Crystal record: CuIn5S4Se4 (P-42m)

CuIn5S4Se4 was built from AgIn5S4Se4 (P-42m; itself a constructed crystal) by replacing Ag by Cu.

How was it computed?
Our DFT code relaxed the cell in r2SCAN, with our DFT code's soft PAW datasets, plane waves to 500 eV, Gaussian smearing of 0.02 eV. That geometry also served for the hybrid HSE06 (our DFT code).

Computing times, on virtual CPUs of a shared AMD EPYC server
Method | k-points | One run
r2SCAN (our DFT code) | 4×4×2 | 60 s on 1 CPU
MS2 (GPAW) | 4×4×2 | not given
HSE06 (our DFT code) | 3×3×1 | 77 s on 1 CPU
DD-r2SCANH (VASP) | 3×3×1 | not given
One run is the wall time to compute the 14-atom cell from scratch, at fixed geometry with those k-points, plus any analysis of its bands, orbitals and charges, which differs between methods. One run of DD-r2SCANH (VASP) leaves out the run for its permittivity.

The formation energy's elemental references include the S8 molecule. For the thermal conductivity, force constants were fitted to randomly displaced supercells, with k-meshes of their own, for the phonons' Boltzmann equation with three-phonon, four-phonon and isotope scattering. The crystal is perfect, ordered and at its 0 K volume, and conduction and scattering by electrons are left out. With r2SCAN or PBEsol, half of about 90 measured crystals came within a fifth and nine in ten within a factor of 2, not counting the softest and most anharmonic, for which no value is given. Heat that tunnels between modes is added, by Wigner's formula. A random alloy can conduct several times less than an ordered one, and tens of times less if its masses differ widely. A learned potential lacks long-range dipole forces, and is typically 10 to 25% from DFT.

What does the calculation predict?
Method | Band gap (eV) | Formation energy (eV/atom) | Volume per atom (Å³) | Mean lattice thermal conductivity at 300 K (W/(m K))
r2SCAN | 0.52 | −0.680 | 26.64 | 3.78
HSE06 | 1.21 | n/a | n/a | n/a

In r2SCAN the valence edge is mainly Se p and Cu d; the conduction edge is mainly In s and Se p. Local-orbital PBEsol in the program CP2K disagrees on the band gap, giving 0.12 eV. LDA in the program Quantum ESPRESSO disagrees on the band gap, giving 0.12 eV.

What is known of its stability?
At 0 K, r2SCAN finds no imaginary vibration at the zone centre.

Where are the atoms?
The crystal is tetragonal (P-42m). Its primitive cell in fractional coordinates:
a, b, c = 5.734, 5.734, 11.344 Å; α, β, γ = 90°, 90°, 90°
S 0.2392 0.2392 0.6147
S 0.2392 0.7608 0.3853
S 0.7608 0.7608 0.6147
S 0.7608 0.2392 0.3853
Se 0.2562 0.2562 0.1109
Se 0.2562 0.7438 0.8891
Se 0.7438 0.7438 0.1109
Se 0.7438 0.2562 0.8891
Cu 0 0 0
In 0.5 0.5 0.5
In 0 0.5 0.2483
In 0.5 0 0.7517
In 0 0.5 0.7517
In 0.5 0 0.2483